Relaxed structures from a DFT study of Br2 adsorbed on Si0.5Ge0.5(100)-(2×1), with one H on each dimer atom

They can include metastable forms and reference structures, such as a clean host or a free molecule. Learned potentials proposed many of the starting structures, and made any amorphous part.

A slab (Br2Ge28H24Si28), relaxed in r2SCAN+rVV10 with the first 32 atoms held:
82
Lattice="11.0667 0 0 0 11.0667 0 0 0 28" pbc="T T F"
H 3.598 0.842 5.015
H 9.121 0.841 5.006
H 4.704 1.916 5.021
H 10.257 1.954 5.036
H 0.807 3.582 5.037
H 6.372 3.599 5.017
H 1.93 4.685 5.029
H 7.483 4.721 5.046
H 9.133 6.326 5.044
H 3.584 6.371 5
H 4.724 7.489 5.036
H 10.237 7.505 5.044
H 0.831 9.102 5.049
H 6.342 9.119 5.042
H 1.928 10.234 5.017
H 7.467 10.225 5.018
Ge 2.767 0 5.959
Ge 8.3 0 5.959
Si 0 2.767 5.959
Ge 5.533 2.767 5.959
Ge 2.767 5.533 5.959
Si 8.3 5.533 5.959
Si 0 8.3 5.959
Si 5.533 8.3 5.959
Si 1.383 1.383 7.343
Ge 6.917 1.383 7.343
Si 4.15 4.15 7.343
Ge 9.683 4.15 7.343
Si 1.383 6.917 7.343
Si 6.917 6.917 7.343
Ge 4.15 9.683 7.343
Ge 9.683 9.683 7.343
Si 2.725 2.806 8.675
Si 0.052 5.512 8.703
Ge 5.535 5.532 8.722
Ge 2.755 8.276 8.742
Si 8.258 8.303 8.685
Si 5.549 11.048 8.716
Ge 11.063 0.047 8.76
Ge 8.33 2.741 8.788
Ge 4.122 1.389 9.989
Ge 9.66 6.896 9.98
Si 1.372 4.128 10.136
Si 6.931 4.162 10.065
Si 1.394 9.701 10.052
Si 9.715 1.4 10.23
Ge 4.163 6.917 10.222
Ge 6.908 9.666 10.167
Ge 5.529 2.784 11.378
Si 8.283 5.542 11.357
Ge 11.043 8.327 11.352
Si 2.766 11.056 11.353
Si 0.037 2.768 11.578
Ge 2.739 5.485 11.62
Si 5.547 8.297 11.637
Ge 8.335 11.062 11.635
Si 1.464 1.295 12.818
Si 6.995 6.832 12.846
Si 4.108 9.786 12.825
Ge 6.83 1.442 12.936
Ge 9.637 4.24 12.851
Ge 1.272 6.972 12.907
Si 9.77 9.604 12.907
Ge 4.228 4.081 12.979
Ge 2.243 8.895 14.037
Si 4.996 0.464 14.119
Si 6.081 5.077 14.131
Si 10.524 6.051 14.143
Ge 8.798 7.781 14.126
Si 0.485 10.614 14.062
Ge 3.252 2.177 14.161
Ge 7.786 3.323 14.16
H 5.347 0.03 15.503
H 5.785 5.49 15.528
H 10.875 5.65 15.534
H 2.648 8.574 15.544
H 0.174 10.993 15.47
H 2.806 2.496 15.592
H 8.202 2.975 15.598
H 8.37 8.158 15.551
Br 3.065 6.798 16.387
Br 3.592 4.828 17.624

A slab (Br2Ge28H24Si28), relaxed in r2SCAN+rVV10 with the first 32 atoms held:
82
Lattice="11.0667 0 0 0 11.0667 0 0 0 28" pbc="T T F"
H 3.598 0.842 5.015
H 9.121 0.841 5.006
H 4.704 1.916 5.021
H 10.257 1.954 5.036
H 0.807 3.582 5.037
H 6.372 3.599 5.017
H 1.93 4.685 5.029
H 7.483 4.721 5.046
H 9.133 6.326 5.044
H 3.584 6.371 5
H 4.724 7.489 5.036
H 10.237 7.505 5.044
H 0.831 9.102 5.049
H 6.342 9.119 5.042
H 1.928 10.234 5.017
H 7.467 10.225 5.018
Ge 2.767 0 5.959
Ge 8.3 0 5.959
Si 0 2.767 5.959
Ge 5.533 2.767 5.959
Ge 2.767 5.533 5.959
Si 8.3 5.533 5.959
Si 0 8.3 5.959
Si 5.533 8.3 5.959
Si 1.383 1.383 7.343
Ge 6.917 1.383 7.343
Si 4.15 4.15 7.343
Ge 9.683 4.15 7.343
Si 1.383 6.917 7.343
Si 6.917 6.917 7.343
Ge 4.15 9.683 7.343
Ge 9.683 9.683 7.343
Si 2.727 2.805 8.676
Si 0.051 5.511 8.702
Ge 5.535 5.532 8.722
Ge 2.754 8.278 8.739
Si 8.257 8.305 8.689
Si 5.549 11.048 8.716
Ge 11.062 0.046 8.76
Ge 8.332 2.741 8.787
Ge 4.121 1.385 9.99
Ge 9.666 6.901 9.983
Si 1.399 9.704 10.05
Si 1.368 4.126 10.134
Si 6.93 4.158 10.064
Si 9.71 1.396 10.23
Ge 4.163 6.92 10.218
Ge 6.907 9.669 10.171
Ge 5.543 2.766 11.378
Si 8.283 5.543 11.353
Ge 11.059 8.325 11.354
Si 2.766 11.058 11.354
Si 0.035 2.76 11.576
Ge 2.736 5.489 11.611
Si 5.529 8.314 11.638
Ge 8.332 11.064 11.645
Si 1.454 1.285 12.82
Ge 9.627 4.227 12.845
Si 6.965 6.827 12.832
Si 4.077 9.783 12.839
Ge 4.225 4.072 12.947
Ge 1.3 6.991 12.919
Si 9.793 9.619 12.9
Ge 6.827 1.433 12.967
Ge 8.825 7.753 14.04
Si 4.976 0.458 14.129
Ge 3.247 2.181 14.144
Si 6.062 5.069 14.12
Si 10.554 6.024 14.122
Ge 2.268 8.878 14.128
Si 0.512 10.592 14.081
Ge 7.783 3.326 14.176
H 5.275 0.043 15.525
H 5.719 5.5 15.506
H 10.861 5.658 15.534
H 8.4 8.084 15.536
H 0.16 11.006 15.469
H 2.813 2.53 15.575
H 8.214 3.012 15.613
H 2.668 8.528 15.569
Br 7.994 9.867 16.381
Br 7.452 0.744 17.646

A slab (Br2Ge28H24Si28), relaxed in r2SCAN+rVV10 with the first 32 atoms held:
82
Lattice="11.0667 0 0 0 11.0667 0 0 0 28" pbc="T T F"
H 3.598 0.842 5.015
H 9.121 0.841 5.006
H 4.704 1.916 5.021
H 10.257 1.954 5.036
H 0.807 3.582 5.037
H 6.372 3.599 5.017
H 1.93 4.685 5.029
H 7.483 4.721 5.046
H 9.133 6.326 5.044
H 3.584 6.371 5
H 4.724 7.489 5.036
H 10.237 7.505 5.044
H 0.831 9.102 5.049
H 6.342 9.119 5.042
H 1.928 10.234 5.017
H 7.467 10.225 5.018
Ge 2.767 0 5.959
Ge 8.3 0 5.959
Si 0 2.767 5.959
Ge 5.533 2.767 5.959
Ge 2.767 5.533 5.959
Si 8.3 5.533 5.959
Si 0 8.3 5.959
Si 5.533 8.3 5.959
Si 1.383 1.383 7.343
Ge 6.917 1.383 7.343
Si 4.15 4.15 7.343
Ge 9.683 4.15 7.343
Si 1.383 6.917 7.343
Si 6.917 6.917 7.343
Ge 4.15 9.683 7.343
Ge 9.683 9.683 7.343
Si 2.727 2.809 8.673
Si 0.056 5.512 8.702
Ge 5.53 5.533 8.719
Ge 2.755 8.273 8.741
Si 8.26 8.302 8.685
Si 5.552 11.052 8.72
Ge 11.065 0.044 8.756
Ge 8.326 2.738 8.793
Ge 4.116 1.396 9.997
Ge 9.671 6.901 9.978
Si 1.394 9.697 10.049
Si 1.38 4.131 10.137
Si 6.921 4.168 10.071
Si 9.721 1.399 10.226
Ge 4.16 6.908 10.222
Ge 6.906 9.66 10.166
Si 8.292 5.541 11.344
Si 2.772 11.045 11.344
Ge 5.532 2.779 11.402
Ge 11.057 8.321 11.359
Si 0.052 2.764 11.57
Ge 2.73 5.492 11.639
Si 5.539 8.29 11.631
Ge 8.348 11.052 11.621
Si 1.465 1.275 12.804
Ge 9.654 4.239 12.829
Si 7.004 6.833 12.826
Si 4.083 9.755 12.818
Ge 6.846 1.424 12.937
Ge 1.282 6.994 12.942
Si 9.784 9.606 12.905
Ge 4.209 4.093 13.058
Si 5.025 0.409 14.096
Ge 7.828 3.296 14.144
Si 6.146 5.065 14.132
Si 10.515 6.049 14.134
Ge 8.798 7.782 14.111
Ge 2.268 8.887 14.124
Si 0.511 10.594 14.063
Ge 3.269 2.098 14.165
H 5.928 5.494 15.539
H 10.806 5.631 15.531
H 8.359 8.152 15.535
H 0.165 11.019 15.451
H 5.372 11.053 15.484
H 2.827 2.326 15.613
H 8.243 2.959 15.585
Br 2.954 5.319 15.625
H 2.682 8.584 15.567
Br 1.921 6.379 17.486
